Relaxed surfaces of Sb2I2V (P-3m1)

Miller indices refer to the conventional cell with roughly a = 4.1 Å, c = 11.8 Å. A slab's termination, or an adsorbate's site, needn't be the most stable one. Unless it was free, the lattice is the bulk crystal's, which may come from another functional.

A (0001) slab (8 I, 8 Sb and 4 V atoms), relaxed in r2SCAN+D3(BJ) with the first 4 atoms held:
20
Lattice="4.0825 0 0 0 14.0722 0 0 0 22.9146" pbc="T T F"
I 0 2.371 10.489
I 2.041 5.887 10.543
I 0 9.407 10.489
I 2.041 12.923 10.543
I 2.041 1.181 7.327
I 0 4.7 7.27
I 2.041 8.217 7.327
I 0 11.736 7.27
V 2.041 3.565 8.902
V 0 7.021 8.919
V 2.041 10.601 8.902
V 0 14.058 8.919
Sb 2.041 1.233 14.03
Sb 0 4.747 14.032
Sb 2.041 8.269 14.03
Sb 0 11.783 14.032
Sb 2.041 5.92 15.649
Sb 2.041 12.956 15.649
Sb 0 2.4 15.652
Sb 0 9.436 15.652

A (10-15) slab (48 I, 48 Sb and 24 V atoms), relaxed in r2SCAN+D3(BJ):
120
Lattice="16.2693 0 0 -5.9957 21.2337 0 0 0 28.4149" pbc="T T F"
I -4.02 17.369 7.607
I 0.037 17.384 7.643
I 4.114 17.369 7.607
I 8.172 17.384 7.643
Sb 4.146 8.221 8.898
Sb 12.281 8.221 8.898
Sb 0.08 8.267 8.928
Sb 8.215 8.267 8.928
I 2.114 20.731 9.338
I 10.248 20.731 9.338
I -1.95 20.767 9.284
I 6.184 20.767 9.284
V 2.094 17.946 9.415
V 10.229 17.946 9.415
V -2.011 17.985 9.417
V 6.123 17.985 9.417
Sb 6.197 6.423 9.633
Sb 14.332 6.423 9.633
Sb 2.096 6.433 9.662
Sb 10.231 6.433 9.662
Sb -1.962 11.266 10.835
Sb 2.113 11.262 10.837
Sb 6.172 11.266 10.835
Sb 10.248 11.262 10.837
I 6.105 2.489 11.219
I 14.24 2.489 11.219
I 2.04 2.452 11.267
I 10.175 2.452 11.267
V -3.957 20.84 11.303
V 4.178 20.84 11.303
V 0.053 20.887 11.311
V 8.187 20.887 11.311
I -4.018 17.988 11.435
I 0.046 18.029 11.408
I 4.117 17.988 11.435
I 8.18 18.029 11.408
Sb 4.145 9.371 11.528
Sb 12.28 9.371 11.528
Sb 0.073 9.405 11.56
Sb 8.208 9.405 11.56
Sb -3.986 14.156 12.873
Sb 0.08 14.154 12.871
Sb 4.148 14.156 12.873
Sb 8.214 14.154 12.871
V -0.02 2.595 13.238
V 4.101 2.558 13.235
V 8.114 2.595 13.238
V 12.236 2.558 13.235
I 0.035 5.44 13.165
I 4.111 5.406 13.206
I 8.17 5.44 13.165
I 12.245 5.406 13.206
I -1.954 20.956 13.323
I 2.117 20.989 13.275
I 6.181 20.956 13.323
I 10.252 20.989 13.275
Sb -1.955 12.259 13.513
Sb 2.117 12.261 13.513
Sb 6.179 12.259 13.513
Sb 10.251 12.261 13.513
Sb -1.965 17.071 14.902
Sb 2.107 17.074 14.902
Sb 6.169 17.071 14.902
Sb 10.241 17.074 14.902
I -1.966 8.344 15.14
I 6.169 8.344 15.14
I 2.105 8.376 15.092
I 10.24 8.376 15.092
I 2.037 2.692 15.209
I 10.171 2.692 15.209
V 2.046 5.541 15.18
V 6.168 5.503 15.177
V 10.181 5.541 15.18
V 14.302 5.503 15.177
I 6.112 2.659 15.25
I 14.247 2.659 15.25
Sb -3.997 15.177 15.542
Sb 0.072 15.179 15.544
Sb 4.138 15.177 15.542
Sb 8.206 15.179 15.544
Sb 0.078 19.927 16.855
Sb 8.213 19.927 16.855
Sb -3.993 19.961 16.887
Sb 4.141 19.961 16.887
I 0.106 11.303 17.007
I 4.169 11.344 16.98
I 8.241 11.303 17.007
I 12.304 11.344 16.98
I 4.107 5.646 17.148
I 12.242 5.646 17.148
V 0.099 8.446 17.104
V 8.234 8.446 17.104
V 4.108 8.493 17.112
V 12.243 8.493 17.112
I 0.042 5.609 17.196
I 8.177 5.609 17.196
Sb -1.961 18.07 17.578
Sb 2.114 18.066 17.58
Sb 6.173 18.07 17.578
Sb 10.248 18.066 17.58
Sb -0.05 1.676 18.782
Sb 4.051 1.666 18.752
Sb 8.085 1.676 18.782
Sb 12.185 1.666 18.752
V 2.163 11.347 18.998
V 10.297 11.347 18.998
V -1.943 11.387 19
V 6.192 11.387 19
I -1.962 8.601 19.077
I 2.102 8.565 19.131
I 6.172 8.601 19.077
I 10.236 8.565 19.131
Sb -3.995 21.112 19.517
Sb 0.071 21.065 19.487
Sb 4.14 21.112 19.517
Sb 8.206 21.065 19.487
I 0.114 11.949 20.772
I 8.249 11.949 20.772
I 4.172 11.964 20.808
I 12.307 11.964 20.808

A (01-14) slab (16 I, 16 Sb and 8 V atoms), relaxed in r2SCAN+D3(BJ) with the first 18 atoms held:
40
Lattice="4.0825 0 0 0 18.3527 0 0 0 33.0487" pbc="T T F"
V 2.041 11.896 12.323
Sb 0 4.106 12.446
I 0 9.961 12.766
I 2.041 16.465 14.119
Sb 2.041 3.967 14.438
V 0 14.53 14.562
Sb 2.041 6.806 14.713
I 2.041 12.615 15.073
I 0 0.839 16.345
Sb 0 6.649 16.704
V 2.041 17.278 16.855
Sb 0 9.488 16.979
I 0 15.343 17.298
I 2.041 3.494 18.651
Sb 2.041 9.348 18.971
V 0 1.559 19.094
Sb 2.041 12.188 19.245
I 2.041 17.997 19.605
I 0 8.389 7.279
Sb 0 16.998 7.938
V 2.041 6.51 7.982
I 0 4.623 8.065
I 2.041 11.077 9.579
Sb 2.041 16.915 9.89
V 0 9.139 10.047
Sb 2.041 1.426 10.15
I 2.041 7.245 10.638
I 0 13.805 11.805
Sb 0 1.267 12.145
I 0 6.216 20.789
Sb 0 12.029 21.241
V 2.041 4.321 21.37
Sb 0 14.874 21.512
I 0 2.391 21.83
I 2.041 8.806 23.383
V 0 6.918 23.455
Sb 2.041 14.742 23.506
Sb 2.041 17.608 23.753
I 2.041 5.033 24.146
Sb 0 17.583 25.705

A (01-13) slab (40 I, 40 Sb and 20 V atoms), relaxed in r2SCAN+D3(BJ) with the first 40 atoms held:
100
Lattice="16.2693 0 0 -6.1169 15.8851 0 0 0 27.6934" pbc="T T F"
Sb -2.121 12.764 11.86
Sb 1.952 12.763 11.866
Sb 6.014 12.764 11.86
Sb 10.087 12.763 11.866
Sb -2.128 15.539 12.536
Sb 1.933 15.541 12.53
Sb 6.007 15.539 12.536
Sb 10.068 15.541 12.53
I -0.09 9.391 13.301
I 3.979 9.351 13.338
I 8.045 9.391 13.301
I 12.114 9.351 13.338
V -2.098 7.393 13.529
V 1.917 7.384 13.495
V 6.037 7.393 13.529
V 10.051 7.384 13.495
I -0.091 5.386 13.723
I 3.975 5.426 13.687
I 8.043 5.386 13.723
I 12.109 5.426 13.687
Sb -4.17 15.123 14.488
Sb -0.097 15.121 14.494
Sb 3.965 15.123 14.488
Sb 8.038 15.121 14.494
Sb 1.94 2.012 15.164
Sb 6.002 2.014 15.158
Sb 10.075 2.012 15.164
Sb 14.136 2.014 15.158
I -2.138 11.75 15.929
I 5.996 11.75 15.929
I 1.93 11.71 15.965
I 10.065 11.71 15.965
V -0.132 9.743 16.123
V 8.002 9.743 16.123
V 3.988 9.751 16.157
V 12.123 9.751 16.157
I 1.926 7.784 16.314
I 10.061 7.784 16.314
I -2.14 7.744 16.351
I 5.995 7.744 16.351
Sb 1.94 11.289 6.937
Sb 10.075 11.289 6.937
I 4.033 4.58 8.037
I 12.167 4.58 8.037
I -0.034 4.558 8.084
I 8.101 4.558 8.084
I -0.026 0.721 8.243
I 4.031 0.681 8.242
I 8.109 0.721 8.243
I 12.166 0.681 8.242
V 2.024 2.591 8.445
V 6.052 2.579 8.411
V 10.159 2.591 8.445
V 14.186 2.579 8.411
Sb 0.501 10.443 9.194
Sb 3.382 10.431 9.187
Sb 8.636 10.443 9.194
Sb 11.516 10.431 9.187
Sb -4.191 13.169 9.897
Sb -0.045 13.185 9.908
Sb 3.944 13.169 9.897
Sb 8.089 13.185 9.908
I -2.102 6.964 10.702
I 1.965 6.962 10.672
I 6.032 6.964 10.702
I 10.1 6.962 10.672
V -0.046 4.988 10.93
V 3.977 4.975 10.888
V 8.088 4.988 10.93
V 12.112 4.975 10.888
I 6.033 3.028 11.143
I 14.167 3.028 11.143
I 1.963 2.986 11.182
I 10.098 2.986 11.182
Sb 4.045 1.105 16.998
Sb 12.179 1.105 16.998
Sb -0.126 1.486 17.074
Sb 8.009 1.486 17.074
Sb -0.912 4.108 17.876
Sb 7.222 4.108 17.876
Sb 2.957 4.644 18.115
Sb 11.091 4.644 18.115
V -2.194 12.074 18.677
V 1.915 12.075 18.712
V 5.94 12.074 18.677
V 10.049 12.075 18.712
I -0.138 13.93 18.944
I 7.997 13.93 18.944
I -0.139 10.093 18.982
I 3.937 10.071 19.022
I 7.996 10.093 18.982
I 12.072 10.071 19.022
I -4.207 13.971 18.95
I 3.928 13.971 18.95
Sb 4.927 2.88 19.138
Sb 13.062 2.88 19.138
Sb 1.008 3.735 19.984
Sb 9.143 3.735 19.984
Sb 2.162 6.289 20.273
Sb 10.297 6.289 20.273
